Relaxed structures from a DFT study of the etch step *RuCl + *Cl → RuCl2(g) (the Ru is an adatom, and takes Cl from the terrace) on Ru(0001) with 1.0 Cl per nm² on its terrace

They can include metastable forms and reference structures, such as a clean host or a free molecule. Learned potentials proposed many of the starting structures, and made any amorphous part.

A slab (2 Cl and 65 Ru atoms), relaxed in r2SCAN+rVV10 with the first 32 atoms held:
67
Lattice="10.788 0 0 -5.394 9.3427 0 0 0 22.5" pbc="T T F"
Ru 0 1.557 6
Ru 2.697 1.557 6
Ru 5.394 1.557 6
Ru 8.091 1.557 6
Ru -1.348 3.893 6
Ru 1.349 3.893 6
Ru 4.046 3.893 6
Ru 6.743 3.893 6
Ru -2.697 6.229 6
Ru 0 6.229 6
Ru 2.697 6.229 6
Ru 5.394 6.229 6
Ru -4.045 8.564 6
Ru -1.348 8.564 6
Ru 1.349 8.564 6
Ru 4.046 8.564 6
Ru 1.349 0.779 8.126
Ru 4.045 0.779 8.126
Ru 6.743 0.779 8.126
Ru 9.44 0.779 8.126
Ru 0 3.114 8.126
Ru 2.697 3.114 8.126
Ru 5.394 3.114 8.126
Ru 8.091 3.114 8.126
Ru -1.348 5.45 8.126
Ru 1.349 5.45 8.126
Ru 4.046 5.45 8.126
Ru 6.743 5.45 8.126
Ru -2.697 7.786 8.126
Ru 0 7.786 8.126
Ru 2.697 7.786 8.126
Ru 5.394 7.786 8.126
Ru 0 1.559 10.226
Ru 1.345 3.901 10.249
Ru 4.038 3.894 10.248
Ru 1.345 8.565 10.247
Ru 2.7 1.554 10.251
Ru 5.395 1.557 10.253
Ru 8.082 1.555 10.253
Ru -1.347 3.9 10.253
Ru 6.741 3.895 10.251
Ru -2.691 6.235 10.265
Ru -0.009 6.236 10.261
Ru 2.695 6.233 10.254
Ru 5.393 6.228 10.251
Ru -4.041 8.567 10.252
Ru -1.349 8.556 10.262
Ru 4.038 8.563 10.253
Ru 1.349 0.791 12.326
Ru 4.052 0.755 12.305
Ru 6.729 0.783 12.306
Ru 9.432 0.778 12.317
Ru 0.007 3.115 12.325
Ru 2.638 3.084 12.335
Ru 8.054 3.133 12.294
Ru -1.356 5.461 12.303
Ru 1.329 5.472 12.307
Ru 6.758 5.462 12.307
Ru 5.389 7.749 12.293
Ru -2.695 7.78 12.304
Ru 0.004 7.791 12.308
Ru 2.693 7.778 12.305
Ru 5.499 3.053 12.362
Ru 4.041 5.577 12.359
Ru 4.036 3.889 14.049
Cl -0.026 1.549 14.238
Cl 3.951 3.835 16.26

A slab (2 Cl and 65 Ru atoms), relaxed in r2SCAN+rVV10 with the first 32 atoms held:
67
Lattice="10.788 0 0 -5.394 9.3427 0 0 0 22.5" pbc="T T F"
Ru 0 1.557 6
Ru 2.697 1.557 6
Ru 5.394 1.557 6
Ru 8.091 1.557 6
Ru -1.348 3.893 6
Ru 1.349 3.893 6
Ru 4.046 3.893 6
Ru 6.743 3.893 6
Ru -2.697 6.229 6
Ru 0 6.229 6
Ru 2.697 6.229 6
Ru 5.394 6.229 6
Ru -4.045 8.564 6
Ru -1.348 8.564 6
Ru 1.349 8.564 6
Ru 4.046 8.564 6
Ru 1.349 0.779 8.126
Ru 4.045 0.779 8.126
Ru 6.743 0.779 8.126
Ru 9.44 0.779 8.126
Ru 0 3.114 8.126
Ru 2.697 3.114 8.126
Ru 5.394 3.114 8.126
Ru 8.091 3.114 8.126
Ru -1.348 5.45 8.126
Ru 1.349 5.45 8.126
Ru 4.046 5.45 8.126
Ru 6.743 5.45 8.126
Ru -2.697 7.786 8.126
Ru 0 7.786 8.126
Ru 2.697 7.786 8.126
Ru 5.394 7.786 8.126
Ru 2.692 1.553 10.249
Ru 5.391 1.57 10.249
Ru 6.732 3.893 10.249
Ru 5.403 6.231 10.238
Ru -4.048 8.568 10.239
Ru 1.348 8.565 10.245
Ru -0.001 1.557 10.259
Ru 8.089 1.565 10.255
Ru -1.359 3.898 10.253
Ru 1.348 3.901 10.255
Ru 4.048 3.887 10.252
Ru -2.687 6.233 10.261
Ru -0.011 6.223 10.267
Ru 2.684 6.23 10.251
Ru -1.356 8.553 10.255
Ru 4.039 8.569 10.252
Ru 1.34 0.791 12.301
Ru 4.043 0.752 12.314
Ru 6.732 0.799 12.326
Ru 9.444 0.785 12.297
Ru 2.561 3.02 12.34
Ru -0.008 3.092 12.302
Ru 8.068 3.123 12.306
Ru -1.375 5.433 12.301
Ru 6.759 5.458 12.307
Ru 4.068 5.622 12.323
Ru -2.743 7.778 12.297
Ru -0.015 7.798 12.304
Ru 2.743 7.792 12.299
Ru 5.388 7.778 12.297
Ru 5.497 3.085 12.4
Ru 1.339 5.444 12.363
Ru 3.864 4.033 13.993
Cl 0.015 9.292 14.246
Cl 1.801 5.248 14.786

A slab (2 Cl and 65 Ru atoms), relaxed in r2SCAN+rVV10 with the first 32 atoms held:
67
Lattice="10.788 0 0 -5.394 9.3427 0 0 0 22.5" pbc="T T F"
Ru 0 1.557 6
Ru 2.697 1.557 6
Ru 5.394 1.557 6
Ru 8.091 1.557 6
Ru -1.348 3.893 6
Ru 1.349 3.893 6
Ru 4.046 3.893 6
Ru 6.743 3.893 6
Ru -2.697 6.229 6
Ru 0 6.229 6
Ru 2.697 6.229 6
Ru 5.394 6.229 6
Ru -4.045 8.564 6
Ru -1.348 8.564 6
Ru 1.349 8.564 6
Ru 4.046 8.564 6
Ru 1.349 0.779 8.126
Ru 4.045 0.779 8.126
Ru 6.743 0.779 8.126
Ru 9.44 0.779 8.126
Ru 0 3.114 8.126
Ru 2.697 3.114 8.126
Ru 5.394 3.114 8.126
Ru 8.091 3.114 8.126
Ru -1.348 5.45 8.126
Ru 1.349 5.45 8.126
Ru 4.046 5.45 8.126
Ru 6.743 5.45 8.126
Ru -2.697 7.786 8.126
Ru 0 7.786 8.126
Ru 2.697 7.786 8.126
Ru 5.394 7.786 8.126
Ru 5.393 1.565 10.243
Ru 4.044 3.891 10.249
Ru 6.74 3.893 10.242
Ru 2.69 6.231 10.249
Ru 5.394 6.228 10.246
Ru -4.047 8.568 10.249
Ru 1.35 8.566 10.247
Ru 0 1.555 10.256
Ru 2.688 1.562 10.257
Ru 8.093 1.565 10.254
Ru -1.356 3.896 10.254
Ru 1.351 3.896 10.252
Ru -2.692 6.234 10.262
Ru -0.008 6.223 10.263
Ru -1.356 8.552 10.256
Ru 4.04 8.567 10.251
Ru 4.039 0.749 12.312
Ru 1.332 0.786 12.308
Ru 6.734 0.788 12.324
Ru 9.446 0.784 12.297
Ru 0.002 3.115 12.304
Ru 8.088 3.125 12.304
Ru -1.358 5.431 12.302
Ru 1.338 5.447 12.311
Ru 6.756 5.461 12.308
Ru -2.738 7.776 12.3
Ru 0.001 7.788 12.314
Ru 2.728 7.771 12.301
Ru 5.388 7.783 12.303
Ru 2.582 3.06 12.363
Ru 5.488 3.086 12.359
Ru 4.043 5.589 12.354
Ru 4.056 3.914 14.035
Cl 0.022 9.304 14.241
Cl 4.098 3.897 16.249

A molecule (2 Cl and 1 Ru atoms, net moment 4 μB), relaxed in r2SCAN+rVV10:
3
pbc="F F F"
Ru -0.001 0.001 0.003
Cl 0.214 2.21 -0.218
Cl -0.213 -2.211 0.216

A slab (2 Cl and 65 Ru atoms), relaxed in r2SCAN+rVV10 with the first 32 atoms held:
67
Lattice="10.788 0 0 -5.394 9.3427 0 0 0 22.5" pbc="T T F"
Ru 0 1.557 6
Ru 2.697 1.557 6
Ru 5.394 1.557 6
Ru 8.091 1.557 6
Ru -1.348 3.893 6
Ru 1.349 3.893 6
Ru 4.046 3.893 6
Ru 6.743 3.893 6
Ru -2.697 6.229 6
Ru 0 6.229 6
Ru 2.697 6.229 6
Ru 5.394 6.229 6
Ru -4.045 8.564 6
Ru -1.348 8.564 6
Ru 1.349 8.564 6
Ru 4.046 8.564 6
Ru 1.349 0.779 8.126
Ru 4.045 0.779 8.126
Ru 6.743 0.779 8.126
Ru 9.44 0.779 8.126
Ru 0 3.114 8.126
Ru 2.697 3.114 8.126
Ru 5.394 3.114 8.126
Ru 8.091 3.114 8.126
Ru -1.348 5.45 8.126
Ru 1.349 5.45 8.126
Ru 4.046 5.45 8.126
Ru 6.743 5.45 8.126
Ru -2.697 7.786 8.126
Ru 0 7.786 8.126
Ru 2.697 7.786 8.126
Ru 5.394 7.786 8.126
Ru -0.004 1.546 10.23
Ru 5.389 1.56 10.248
Ru 2.705 6.238 10.229
Ru 4.037 8.569 10.242
Ru 2.693 1.571 10.266
Ru 8.089 1.561 10.252
Ru -1.348 3.893 10.267
Ru 1.342 3.897 10.254
Ru 4.032 3.889 10.266
Ru 6.735 3.896 10.256
Ru -2.704 6.233 10.259
Ru 0 6.228 10.267
Ru 5.399 6.232 10.261
Ru -4.046 8.558 10.261
Ru -1.355 8.569 10.256
Ru 1.344 8.564 10.252
Ru 1.34 0.741 12.294
Ru 4.045 0.769 12.298
Ru 6.732 0.785 12.299
Ru 9.445 0.799 12.298
Ru 5.402 3.119 12.298
Ru 8.06 3.085 12.304
Ru 4.073 5.476 12.294
Ru 6.714 5.454 12.298
Ru -2.714 7.809 12.298
Ru 0.009 7.827 12.304
Ru 2.682 7.771 12.298
Ru 5.375 7.796 12.299
Ru -0.125 3.001 12.351
Ru 2.737 3.091 12.39
Ru -1.379 5.468 12.379
Ru 1.383 5.615 12.351
Ru 0.746 4.241 14.137
Cl 2.651 3.145 14.809
Cl -1.17 5.351 14.821

A slab (2 Cl and 65 Ru atoms), relaxed in r2SCAN+rVV10 with the first 32 atoms held:
67
Lattice="10.788 0 0 -5.394 9.3427 0 0 0 22.5" pbc="T T F"
Ru 0 1.557 6
Ru 2.697 1.557 6
Ru 5.394 1.557 6
Ru 8.091 1.557 6
Ru -1.348 3.893 6
Ru 1.349 3.893 6
Ru 4.046 3.893 6
Ru 6.743 3.893 6
Ru -2.697 6.229 6
Ru 0 6.229 6
Ru 2.697 6.229 6
Ru 5.394 6.229 6
Ru -4.045 8.564 6
Ru -1.348 8.564 6
Ru 1.349 8.564 6
Ru 4.046 8.564 6
Ru 1.349 0.779 8.126
Ru 4.045 0.779 8.126
Ru 6.743 0.779 8.126
Ru 9.44 0.779 8.126
Ru 0 3.114 8.126
Ru 2.697 3.114 8.126
Ru 5.394 3.114 8.126
Ru 8.091 3.114 8.126
Ru -1.348 5.45 8.126
Ru 1.349 5.45 8.126
Ru 4.046 5.45 8.126
Ru 6.743 5.45 8.126
Ru -2.697 7.786 8.126
Ru 0 7.786 8.126
Ru 2.697 7.786 8.126
Ru 5.394 7.786 8.126
Ru 2.693 1.545 10.229
Ru 8.086 1.56 10.248
Ru 5.402 6.238 10.23
Ru -4.055 8.569 10.242
Ru -0.002 1.561 10.252
Ru 5.391 1.571 10.267
Ru -1.356 3.896 10.256
Ru 1.349 3.894 10.267
Ru 4.039 3.896 10.253
Ru 6.729 3.889 10.267
Ru -2.692 6.232 10.26
Ru -0.007 6.232 10.259
Ru 2.697 6.228 10.267
Ru -1.349 8.558 10.26
Ru 1.342 8.569 10.256
Ru 4.041 8.565 10.252
Ru 4.037 0.741 12.293
Ru 1.355 0.799 12.298
Ru 6.743 0.769 12.298
Ru 9.43 0.784 12.299
Ru 2.571 3.002 12.35
Ru -0.032 3.085 12.304
Ru 8.099 3.119 12.298
Ru -1.377 5.454 12.298
Ru 6.77 5.476 12.294
Ru 4.081 5.615 12.35
Ru -2.716 7.797 12.3
Ru -0.017 7.808 12.298
Ru 2.707 7.827 12.304
Ru 5.38 7.771 12.297
Ru 5.435 3.091 12.39
Ru 1.318 5.467 12.38
Ru 3.442 4.242 14.136
Cl 5.348 3.146 14.808
Cl 1.524 5.348 14.82
